Relaxed structures: Fm-3m Al(100) on Pm-3m KMgF3(100)

2 cells of Al(100) on 1 of KMgF3(100), with [010] along [010]; the film is strained by −0.7% and −0.7% in the plane and +0.9% along its normal. The learned potential PET-MAD placed the film on the substrate, for up to three pairs of terminations. DFT then relaxed up to 6 Å on each side of the interface, with the rest of the substrate held and the rest of the film rigid, and the same atoms of each slab alone.

The interface (Al12F15K5Mg5), relaxed in r2SCAN+rVV10:
37
Lattice="3.95 0 0 0 3.95 0 0 0 44.8" pbc="T T F"
F 1.971 1.975 6.981
K 3.949 3.949 7.056
F 1.974 0 8.976
Mg 1.972 1.975 8.96
F 3.948 1.975 8.975
F 1.973 1.975 10.953
K 3.947 3.946 10.964
F 1.975 0 12.939
F 0 1.975 12.939
Mg 1.975 1.975 12.939
K 0 0 14.914
F 1.975 1.975 14.914
F 1.975 0 16.889
F 0 1.975 16.889
Mg 1.975 1.975 16.889
K 0 0 18.864
F 1.975 1.975 18.864
F 1.975 0 20.847
F 0 1.975 20.847
Mg 1.975 1.975 20.841
F 1.976 1.976 22.819
K 0.001 0.001 22.859
F 1.976 0.001 24.824
F 0.001 1.977 24.823
Mg 1.976 1.976 24.769
Al 1.979 0.01 27.798
Al 0.004 1.985 27.798
Al 0.004 0.01 29.816
Al 1.979 1.985 29.832
Al 1.979 0.011 31.847
Al 0.004 1.986 31.847
Al 0.004 0.011 33.92
Al 1.979 1.986 33.92
Al 1.978 0.01 35.944
Al 0.003 1.985 35.944
Al 0.005 0.009 37.984
Al 1.98 1.984 37.984

The strained slab of Fm-3m Al(100) alone (Al12), relaxed in r2SCAN+rVV10:
12
Lattice="3.95 0 0 0 3.95 0 0 0 24" pbc="T T F"
Al 1.98 0.013 6.904
Al 0.005 1.988 6.904
Al 0.005 0.013 8.926
Al 1.98 1.988 8.926
Al 1.98 0.013 10.943
Al 0.005 1.988 10.943
Al 0.004 0.013 13.014
Al 1.979 1.988 13.014
Al 1.979 0.012 15.039
Al 0.004 1.987 15.039
Al 0.005 0.011 17.078
Al 1.98 1.986 17.078

The interface (Al12F15K5Mg5), relaxed in r2SCAN+rVV10:
37
Lattice="3.95 0 0 0 3.95 0 0 0 44.8" pbc="T T F"
F 3.947 1.976 7.015
F 1.966 3.95 7.015
Mg 1.971 1.976 7.124
K 3.947 3.949 9.008
F 1.974 1.975 9.063
F 1.971 0.001 11.037
Mg 1.976 1.976 11.044
F 3.948 1.975 11.036
K 0 0 13.025
F 1.975 1.975 13.025
F 1.975 0 15
F 0 1.975 15
Mg 1.975 1.975 15
K 0 0 16.975
F 1.975 1.975 16.975
F 1.975 0 18.95
F 0 1.975 18.95
Mg 1.975 1.975 18.95
K 0 0 20.911
F 1.975 1.975 20.929
F 1.976 0.001 22.888
F 0.001 1.976 22.888
Mg 1.976 1.976 22.916
K 0 0.001 24.763
F 1.976 1.976 24.896
Al 1.983 1.982 27.99
Al 0.008 0.008 28.183
Al 1.983 0.008 30.121
Al 0.009 1.982 30.121
Al 1.984 1.983 32.133
Al 0.009 0.008 32.151
Al 1.983 0.008 34.214
Al 0.008 1.983 34.214
Al 0.008 0.007 36.239
Al 1.983 1.982 36.239
Al 1.985 0.006 38.279
Al 0.009 1.981 38.279
